Relaxed structures from a DFT study of Al substituting for Ir at the asymmetric 52.2° grain boundary (3 -4 0)/(2 -11 10) (Σ75) in CsCl-type IrAl

They can include metastable forms and reference structures, such as a clean host or a free molecule. Learned potentials proposed many of the starting structures, and made any amorphous part.

A form of the boundary (Al177Ir145), relaxed in r2SCAN:
322
Lattice="8.9808 0 0.0018 -2.9936 14.968 0.007 0.5713 -12.1727 34.1584" pbc="T T T"
Ir 4.49 0 0
Ir 7.485 0.001 0.001
Al -0.002 12.861 0.285
Al 2.992 12.862 0.288
Al 5.986 12.86 0.28
Ir -1.502 10.76 0.595
Ir 1.49 10.77 0.6
Ir 4.489 10.772 0.597
Al -0.008 8.678 0.914
Al 2.986 8.681 0.912
Al 5.982 8.681 0.914
Ir 1.485 6.576 1.191
Ir 4.487 6.585 1.184
Ir 7.48 6.583 1.2
Al 0.002 4.487 1.514
Al 2.991 4.485 1.49
Al 5.993 4.488 1.509
Ir 1.506 2.399 1.793
Ir 4.502 2.398 1.787
Ir 7.497 2.404 1.802
Al 0.021 0.297 2.095
Al 3.006 0.296 2.089
Al 6.004 0.298 2.093
Ir -1.495 13.146 2.358
Ir 1.507 13.154 2.367
Ir 4.506 13.15 2.377
Al -0.017 11.05 2.717
Al 2.992 11.05 2.717
Al 5.977 11.05 2.72
Ir -1.518 8.957 3.021
Ir 1.466 8.962 2.989
Ir 4.474 8.977 2.986
Al -0.034 6.876 3.321
Al 2.955 6.882 3.274
Al 5.974 6.879 3.293
Ir 1.499 4.772 3.59
Ir 4.474 4.777 3.558
Ir 7.491 4.776 3.621
Al 3.027 2.675 3.927
Al 6.022 2.689 3.938
Al 0.029 2.684 3.955
Ir 1.531 0.585 4.147
Ir 4.531 0.597 4.135
Ir 7.529 0.607 4.163
Al 2.995 -1.528 4.423
Al 6.048 -1.534 4.431
Al 9.019 -1.526 4.466
Ir -1.522 11.335 4.796
Ir 1.477 11.313 4.764
Ir 4.487 11.331 4.817
Al 2.925 9.278 5.14
Al -0.067 9.245 5.2
Al 5.951 9.263 5.184
Ir 4.422 7.161 5.314
Ir 1.438 7.147 5.379
Ir -1.588 7.088 5.47
Al 5.861 5.07 5.656
Al 2.999 5.048 5.763
Al 0.118 5.055 5.796
Ir 1.569 2.97 6.01
Ir 4.559 2.97 6.032
Ir 7.551 3.06 6.11
Al 3.128 0.846 6.321
Al 6.069 0.843 6.255
Al 0.088 0.863 6.319
Ir 4.56 -1.282 6.391
Ir 1.575 -1.264 6.506
Ir 7.581 -1.276 6.506
Al -0.042 11.611 6.873
Al 2.954 11.657 6.964
Al 5.947 11.66 7.217
Al 2.884 7.473 7.322
Ir 4.34 9.583 7.267
Ir -1.676 9.539 7.357
Ir 1.345 9.576 7.407
Al -0.184 7.43 7.525
Al 5.702 7.383 7.48
Al 7.249 4.972 7.877
Al 5.982 2.635 8.229
Al 3.158 3.004 8.163
Al 0.307 3.298 8.339
Al 3.246 -0.986 8.426
Al 6.007 -0.795 8.352
Ir 1.699 1.059 8.404
Ir 7.757 1.034 8.498
Al 0.241 -1.078 8.716
Ir 4.881 4.657 8.955
Al 2.476 5.406 9.286
Ir 0.022 5.758 9.339
Al 2.947 10.11 9.447
Ir 3.96 7.519 9.483
Al 5.831 9.33 9.529
Al -0.141 10.312 9.53
Al 1.34 7.975 9.572
Ir 0.663 -3.289 9.924
Al 6.524 6.293 9.926
Al 7.22 -2.527 10.19
Ir 4.808 -1.531 10.322
Al 3.254 0.675 10.43
Al 6.499 0.43 10.577
Al 0.543 1.43 10.574
Al 2.455 -1.955 10.859
Al 5.076 3.152 10.932
Al 0.399 4.34 11.224
Al 4.312 5.725 11.346
Ir 1.879 6.468 11.508
Al -0.634 7.209 11.47
Ir 5.844 7.922 11.654
Al 3.333 8.593 11.713
Ir 0.842 9.287 11.701
Al -1.642 10.073 11.842
Al 5.113 -3.506 11.961
Ir 4.701 10.691 11.955
Al 0.215 -2.129 12.192
Ir 6.755 -1.429 12.45
Ir 1.753 -0.021 12.505
Al 4.24 -0.794 12.577
Al -0.766 0.588 12.758
Ir 5.712 1.399 12.751
Al 3.205 2.065 12.894
Ir 0.703 2.686 12.966
Al 7.253 3.428 13.091
Ir 4.787 4.103 13.235
Al 2.321 4.722 13.237
Ir -0.188 5.502 13.436
Al 6.33 6.151 13.384
Ir 3.801 6.883 13.639
Al 1.3 7.62 13.696
Ir -1.192 8.302 13.788
Al 3.253 -4.497 13.931
Al 5.27 9.005 13.884
Ir 2.769 9.711 13.975
Ir 0.772 -3.886 14.161
Al 7.258 -3.19 14.243
Al 2.275 -1.83 14.309
Ir 4.76 -2.488 14.414
Ir -0.213 -1.101 14.589
Al 6.251 -0.376 14.693
Ir 3.763 0.329 14.791
Al 1.272 0.998 14.854
Ir 7.753 1.707 15.021
Al 5.266 2.418 15.113
Ir 2.764 3.104 15.221
Al 0.29 3.805 15.283
Ir 6.781 4.514 15.409
Al 4.288 5.208 15.518
Ir 1.808 5.896 15.613
Al -0.697 6.614 15.679
Ir 5.79 7.296 15.785
Al 3.285 7.996 15.888
Ir 0.794 8.711 15.966
Al 1.284 -5.57 16.06
Ir 7.753 -4.889 16.19
Al 5.271 -4.189 16.279
Ir 2.765 -3.488 16.348
Al 0.285 -2.805 16.458
Ir 6.781 -2.092 16.585
Al 4.275 -1.398 16.658
Ir 1.785 -0.701 16.741
Al -0.705 -0.009 16.865
Ir 5.777 0.712 16.979
Al 3.283 1.406 17.082
Ir 0.789 2.101 17.179
Al 7.27 2.822 17.292
Ir 4.78 3.514 17.416
Al 2.291 4.211 17.499
Ir -0.215 4.905 17.573
Al 6.28 5.617 17.699
Ir 3.8 6.301 17.809
Al 1.295 7.002 17.879
Ir -1.188 7.702 17.968
Al 5.282 8.383 18.098
Ir 5.771 -5.898 18.192
Al 3.28 -5.183 18.27
Ir 0.776 -4.483 18.372
Al 7.262 -3.801 18.479
Ir 4.757 -3.083 18.545
Al 2.277 -2.395 18.64
Ir -0.215 -1.701 18.748
Al 6.275 -0.993 18.874
Ir 3.801 -0.291 18.937
Al 1.3 0.395 19.045
Ir -1.187 1.106 19.136
Al 5.293 1.815 19.303
Ir 2.803 2.484 19.367
Al 0.315 3.188 19.464
Ir 6.778 3.914 19.568
Ir 1.805 5.301 19.744
Al 4.29 4.643 19.848
Al -0.692 6.002 19.914
Ir 5.793 6.699 19.997
Ir 3.796 -6.898 20.182
Al 3.312 7.31 20.227
Al 1.296 -6.192 20.273
Ir 7.757 -5.489 20.37
Al 5.266 -4.807 20.462
Ir 2.764 -4.07 20.519
Ir 6.753 -2.689 20.721
Al 0.236 -3.338 20.774
Al 4.244 -1.909 20.921
Ir 1.778 -1.29 20.923
Al -0.688 -0.615 21.066
Ir 5.862 0.126 21.192
Al 3.36 0.747 21.263
Ir 0.854 1.414 21.407
Al 7.332 2.225 21.4
Al 2.325 3.607 21.58
Ir 4.812 2.834 21.652
Ir -0.19 4.242 21.707
Al 6.35 4.942 21.965
Ir 1.864 -7.878 22.203
Al 1.452 6.319 22.196
Al 8.207 -7.26 22.316
Al 3.232 -5.78 22.444
Ir 5.723 -6.474 22.456
Ir 0.721 -5.109 22.504
Ir 4.686 -3.655 22.65
Al 7.199 -4.397 22.688
Al 2.253 -2.913 22.811
Al 6.167 -1.527 22.934
Al 1.489 -0.339 23.226
Al 4.11 4.768 23.298
Al 6.022 1.383 23.584
Al 0.066 2.382 23.581
Al 3.311 2.137 23.728
Ir 1.758 4.344 23.836
Al -0.655 5.339 23.968
Al 0.042 -3.48 24.232
Ir 5.903 6.102 24.234
Al 6.706 -7.499 24.627
Al 0.734 -6.517 24.629
Al 5.225 -5.162 24.585
Al 3.619 -7.298 24.71
Ir 2.605 -4.706 24.675
Ir 6.543 -2.946 24.818
Al 4.089 -2.593 24.872
Ir 1.684 -1.845 25.202
Al 6.325 3.89 25.442
Ir -1.191 1.778 25.659
Al 3.319 3.799 25.732
Al 6.258 -0.485 25.818
Ir 4.866 1.754 25.754
Al 0.558 3.608 25.806
Al 0.583 0.177 25.928
Al 3.407 -0.191 25.994
Al -0.684 -2.16 26.281
Al 6.749 -4.617 26.633
Al 0.864 -4.57 26.677
Ir 5.221 -6.763 26.75
Ir 8.242 -6.726 26.8
Al 3.681 -4.66 26.835
Al 0.618 -8.847 26.941
Ir 2.225 -6.77 26.89
Al 3.612 -8.844 27.194
Al 6.607 -8.798 27.284
Ir -1.015 4.089 27.651
Ir 4.99 4.076 27.652
Al 6.478 1.95 27.839
Al 3.438 1.967 27.837
Ir 2.005 4.094 27.767
Al 0.497 1.97 27.902
Ir -0.986 -0.248 28.047
Ir 2.006 -0.157 28.125
Ir 4.996 -0.157 28.147
Al 3.567 -2.235 28.395
Al 6.448 -2.242 28.361
Al 0.704 -2.257 28.502
Ir 8.153 -4.276 28.687
Ir 2.143 -4.349 28.843
Ir 5.128 -4.335 28.779
Al 3.641 -6.465 29.017
Al 0.614 -6.45 28.973
Al 6.633 -6.433 28.958
Ir 2.079 -8.518 29.341
Ir 5.088 -8.5 29.393
Ir 8.087 -8.523 29.361
Al -2.453 4.338 29.691
Al 0.517 4.347 29.727
Al 3.57 4.341 29.734
Ir -0.964 2.205 29.995
Ir 2.035 2.216 30.022
Ir 5.034 2.228 30.01
Al 0.544 0.124 30.22
Al 3.539 0.138 30.23
Al 6.536 0.129 30.203
Ir -0.925 -1.963 30.536
Ir 2.091 -1.965 30.6
Ir 5.066 -1.959 30.567
Al 6.599 -4.063 30.837
Al 0.591 -4.066 30.864
Al 3.611 -4.069 30.883
Ir 8.084 -6.145 31.136
Ir 2.091 -6.165 31.172
Ir 5.099 -6.149 31.169
Al 0.588 -8.237 31.438
Al 3.573 -8.238 31.441
Al 6.582 -8.237 31.441
Ir 2.059 -10.337 31.781
Ir 5.058 -10.341 31.791
Ir 8.06 -10.333 31.799
Al 0.561 2.515 32.064
Al 3.559 2.517 32.068
Al 6.545 2.516 32.062
Ir -0.932 0.408 32.355
Ir 2.063 0.415 32.37
Ir 5.059 0.414 32.364
Al 0.572 -1.675 32.648
Al 6.563 -1.675 32.644
Al 3.574 -1.672 32.667
Ir -0.915 -3.77 32.958
Ir 2.078 -3.773 32.973
Ir 5.08 -3.764 32.966
Al 0.583 -5.868 33.243
Al 3.58 -5.868 33.245
Al 6.573 -5.865 33.244
Ir 2.076 -7.96 33.56
Ir 5.075 -7.957 33.557
Ir 8.067 -7.947 33.562
Al 0.58 -10.047 33.877
Al 3.573 -10.05 33.869
Al 6.567 -10.048 33.873
Ir 2.074 -12.156 34.15

A form of the boundary (Al179Ir147), relaxed in r2SCAN:
326
Lattice="8.9808 0 0.002 -2.9936 14.968 0.0143 0.705 -12.2636 34.259" pbc="T T T"
Ir 4.49 0 0
Ir 7.486 0.002 0.004
Al 0 12.861 0.283
Al 2.993 12.863 0.287
Al 5.988 12.861 0.278
Ir -1.5 10.76 0.593
Ir 1.491 10.769 0.598
Ir 4.492 10.774 0.595
Al -0.008 8.676 0.915
Al 2.989 8.681 0.913
Al 5.985 8.68 0.914
Ir 1.486 6.575 1.193
Ir 4.489 6.586 1.183
Ir 7.481 6.58 1.202
Al 0 4.485 1.516
Al 2.99 4.484 1.487
Al 5.99 4.486 1.509
Ir 1.503 2.399 1.796
Ir 4.498 2.399 1.791
Ir 7.492 2.404 1.806
Al 0.014 0.299 2.098
Al 3.004 0.296 2.09
Al 6.001 0.298 2.093
Ir -1.494 13.147 2.363
Ir 1.504 13.154 2.364
Ir 4.508 13.155 2.373
Al -0.021 11.048 2.71
Al 5.99 11.049 2.71
Al 2.995 11.052 2.707
Ir -1.513 8.951 3.03
Ir 1.47 8.962 2.988
Ir 4.484 8.98 2.984
Al -0.033 6.876 3.321
Al 2.97 6.885 3.266
Al 5.98 6.88 3.295
Ir 1.503 4.768 3.592
Ir 4.47 4.779 3.56
Ir 7.484 4.77 3.625
Al 3.02 2.676 3.932
Al 6.006 2.684 3.947
Al 0.024 2.683 3.956
Ir 4.521 0.596 4.137
Ir 1.526 0.592 4.151
Ir 7.518 0.614 4.171
Al 2.992 -1.528 4.419
Al 6.039 -1.525 4.418
Al 9.024 -1.525 4.457
Ir 1.474 11.326 4.747
Ir -1.518 11.323 4.807
Ir 4.505 11.332 4.788
Al 2.94 9.281 5.126
Al -0.065 9.25 5.2
Al 5.968 9.265 5.215
Ir 4.439 7.176 5.318
Ir 1.463 7.141 5.362
Ir -1.591 7.068 5.504
Al 0.102 5.053 5.74
Al 5.837 5.065 5.65
Al 2.995 5.052 5.777
Ir 1.552 2.977 6.04
Ir 4.53 2.966 6.044
Ir 7.538 3.068 6.135
Al 6.041 0.827 6.281
Al 0.048 0.854 6.308
Al 3.092 0.85 6.313
Ir 4.541 -1.268 6.399
Ir 1.57 -1.278 6.497
Ir 7.577 -1.277 6.487
Al 2.984 11.676 6.816
Al -0.02 11.612 6.913
Al 5.978 11.658 7.223
Al 2.952 7.456 7.321
Ir 1.447 9.575 7.313
Ir 4.36 9.617 7.303
Al -0.026 7.445 7.431
Ir -1.615 9.55 7.417
Al 5.74 7.465 7.526
Al 7.212 5.05 7.856
Al 5.987 2.653 8.214
Al 3.114 2.978 8.227
Al 0.256 3.352 8.279
Al 6.026 -0.919 8.372
Ir 1.601 1.037 8.376
Al 3.306 -0.85 8.458
Ir 7.687 0.983 8.522
Al 0.248 -1.107 8.695
Ir 4.887 4.566 9.101
Al 2.41 5.404 9.247
Al 2.73 10.538 9.305
Ir -0.057 5.953 9.371
Ir 4.05 7.383 9.486
Al 1.531 8.066 9.553
Al -1.149 8.596 9.702
Al 5.336 9.631 9.673
Ir 0.756 -3.256 9.98
Al 6.502 6.161 10.012
Al 0.226 11.017 10.03
Al 7.364 -2.512 10.277
Ir 4.84 -1.94 10.27
Al 2.826 1.144 10.512
Al 0.226 1.56 10.495
Al 6.44 0.293 10.628
Al 2.386 -1.597 10.804
Al 5.298 3.018 11.012
Ir 2.864 3.616 11.078
Al 0.392 4.364 11.171
Al 4.35 5.698 11.408
Ir 1.916 6.444 11.521
Ir 5.959 7.951 11.624
Al -0.595 7.006 11.665
Al 3.375 8.598 11.667
Ir 0.801 9.185 11.715
Ir 7.777 -4.304 12.026
Al -1.598 10.139 11.952
Al 5.205 -3.619 12.105
Al 0.301 -2.163 12.279
Ir 6.797 -1.5 12.49
Al 4.308 -0.797 12.486
Ir 1.805 -0.034 12.589
Al -0.693 0.524 12.791
Ir 5.846 1.327 12.839
Ir 0.766 2.661 12.943
Al 3.352 1.987 12.976
Al 7.328 3.397 13.134
Ir 4.869 4.071 13.311
Al 2.364 4.724 13.354
Al 6.372 6.131 13.436
Ir -0.123 5.445 13.509
Ir 3.874 6.869 13.656
Al 1.368 7.575 13.742
Ir -1.137 8.265 13.855
Al 5.341 8.967 13.92
Al 3.314 -4.546 13.995
Ir 2.83 9.656 14.013
Ir 0.833 -3.912 14.237
Al 7.315 -3.221 14.324
Al 2.356 -1.861 14.337
Ir 4.817 -2.527 14.449
Ir -0.153 -1.132 14.646
Al 6.317 -0.424 14.74
Ir 3.833 0.276 14.835
Al 1.341 0.977 14.906
Ir 7.838 1.679 15.059
Al 5.338 2.37 15.168
Ir 2.832 3.061 15.27
Al 0.364 3.745 15.328
Ir 6.845 4.476 15.455
Al 4.352 5.176 15.564
Ir 1.875 5.859 15.665
Al -0.633 6.576 15.74
Ir 5.853 7.263 15.831
Al 3.352 7.953 15.942
Ir 0.863 8.67 16.018
Al 1.349 -5.605 16.116
Ir 7.815 -4.928 16.236
Al 5.333 -4.221 16.312
Ir 2.832 -3.523 16.403
Al 0.352 -2.833 16.52
Ir 6.845 -2.125 16.641
Al 4.338 -1.435 16.701
Ir 1.85 -0.736 16.793
Al -0.639 -0.039 16.918
Ir 5.848 0.674 17.02
Al 3.35 1.369 17.136
Ir 0.852 2.064 17.237
Al 7.339 2.777 17.339
Ir 4.85 3.475 17.464
Al 2.362 4.173 17.556
Ir -0.146 4.864 17.616
Al 6.348 5.572 17.736
Ir 3.868 6.261 17.854
Al 1.366 6.96 17.945
Ir -1.115 7.667 18.021
Al 5.35 8.343 18.141
Ir 5.837 -5.931 18.238
Al 3.348 -5.215 18.315
Ir 0.847 -4.524 18.426
Al 7.333 -3.838 18.517
Ir 4.825 -3.12 18.592
Al 2.347 -2.438 18.692
Ir -0.146 -1.738 18.802
Al 6.335 -1.006 18.928
Ir 3.868 -0.322 18.987
Al 1.362 0.369 19.089
Ir -1.139 1.06 19.198
Al 5.359 1.762 19.35
Ir 2.866 2.462 19.422
Al 0.383 3.162 19.517
Ir 6.852 3.87 19.611
Ir 1.882 5.265 19.808
Al 4.343 4.6 19.92
Al -0.616 5.96 19.932
Ir 5.867 6.651 20.02
Ir 3.869 -6.917 20.244
Al 1.359 -6.228 20.337
Al 3.386 7.285 20.262
Ir 7.837 -5.526 20.402
Al 5.332 -4.837 20.515
Ir 2.825 -4.13 20.601
Ir 6.823 -2.707 20.747
Al 0.328 -3.393 20.821
Al 4.335 -1.985 20.903
Ir 1.83 -1.332 20.946
Al -0.629 -0.659 21.123
Ir 5.933 0.077 21.314
Al 3.347 0.752 21.281
Ir 0.853 1.411 21.418
Al 7.392 2.215 21.466
Ir 4.894 2.773 21.668
Al 2.392 3.536 21.771
Ir -0.098 4.239 21.766
Al 6.399 4.901 21.977
Ir 1.916 -7.925 22.216
Al 1.494 6.358 22.152
Al 8.297 -7.4 22.305
Ir 5.899 -6.447 22.542
Al 3.325 -5.86 22.59
Ir 0.741 -5.213 22.633
Al 7.294 -4.268 22.592
Ir 4.784 -3.705 22.736
Al 2.35 -2.96 22.849
Al 6.308 -1.625 23.086
Ir 3.836 -0.877 23.179
Al 1.402 -0.279 23.245
Al 4.314 4.336 23.453
Al 0.26 2.446 23.629
Al 3.873 1.594 23.744
Al 6.473 1.179 23.762
Ir 1.86 4.678 23.987
Al -0.665 5.251 23.98
Al 6.473 -8.278 24.227
Al 0.197 -3.423 24.244
Ir 5.943 5.994 24.277
Al 1.364 -6.893 24.584
Al 7.849 -5.858 24.555
Al 5.169 -5.327 24.704
Ir 2.649 -4.644 24.771
Ir 6.756 -3.214 24.885
Al 3.969 -7.799 24.951
Al 4.29 -2.665 25.01
Ir 1.812 -1.827 25.155
Al 6.451 3.846 25.561
Ir -0.988 1.756 25.735
Al 3.394 3.589 25.798
Ir 5.099 1.702 25.881
Al 0.674 3.658 25.885
Al 6.443 -0.613 25.978
Al 3.586 -0.239 26.03
Al 0.712 0.086 26.043
Al -0.513 -2.312 26.401
Al 0.96 -4.727 26.731
Ir 8.315 -6.811 26.84
Al 6.726 -4.707 26.826
Ir 5.252 -6.837 26.943
Al 3.748 -4.717 26.936
Al 0.722 -8.919 27.034
Ir 2.34 -6.878 26.953
Al 6.719 -8.873 27.343
Al 3.715 -8.937 27.441
Ir -0.877 4.016 27.77
Ir 5.129 4.017 27.76
Al 3.608 1.888 27.944
Al 6.651 1.884 27.949
Ir 2.158 4.007 27.858
Al 0.659 1.911 27.976
Ir -0.838 -0.33 28.122
Ir 2.169 -0.228 28.213
Ir 5.147 -0.238 28.217
Al 3.704 -2.313 28.479
Al 6.597 -2.314 28.516
Al 0.863 -2.327 28.607
Ir 8.291 -4.329 28.753
Ir 2.26 -4.437 28.939
Ir 5.237 -4.402 28.894
Al 0.732 -6.527 29.042
Al 3.76 -6.542 29.131
Al 6.764 -6.511 29.057
Ir 8.218 -8.584 29.45
Ir 2.195 -8.593 29.468
Ir 5.225 -8.587 29.509
Al -2.324 4.263 29.8
Al 0.661 4.264 29.839
Al 3.708 4.267 29.838
Ir -0.818 2.125 30.085
Ir 2.179 2.142 30.12
Ir 5.174 2.146 30.105
Al 0.694 0.054 30.31
Al 3.679 0.063 30.325
Al 6.676 0.056 30.3
Ir -0.785 -2.031 30.632
Ir 2.229 -2.04 30.697
Ir 5.196 -2.029 30.665
Al 6.732 -4.137 30.935
Al 0.72 -4.142 30.962
Al 3.73 -4.147 30.991
Ir 8.213 -6.213 31.227
Ir 2.216 -6.241 31.272
Ir 5.23 -6.224 31.268
Al 0.709 -8.31 31.546
Al 3.705 -8.313 31.55
Al 6.72 -8.309 31.547
Ir 2.192 -10.416 31.884
Ir 5.195 -10.415 31.893
Ir 8.194 -10.408 31.893
Al 0.699 2.44 32.164
Al 3.696 2.442 32.167
Al 6.685 2.44 32.159
Ir -0.793 0.335 32.451
Ir 2.202 0.34 32.466
Ir 5.197 0.34 32.461
Al 0.71 -1.748 32.748
Al 6.699 -1.747 32.741
Al 3.709 -1.746 32.77
Ir -0.781 -3.842 33.055
Ir 2.21 -3.847 33.073
Ir 5.214 -3.836 33.064
Al 0.715 -5.942 33.343
Al 3.711 -5.942 33.344
Al 6.708 -5.938 33.341
Ir 2.207 -8.036 33.662
Ir 5.208 -8.03 33.659
Ir 8.2 -8.022 33.663
Al 0.712 -10.123 33.979
Al 3.706 -10.125 33.97
Al 6.7 -10.123 33.974
Ir 2.208 -12.231 34.239
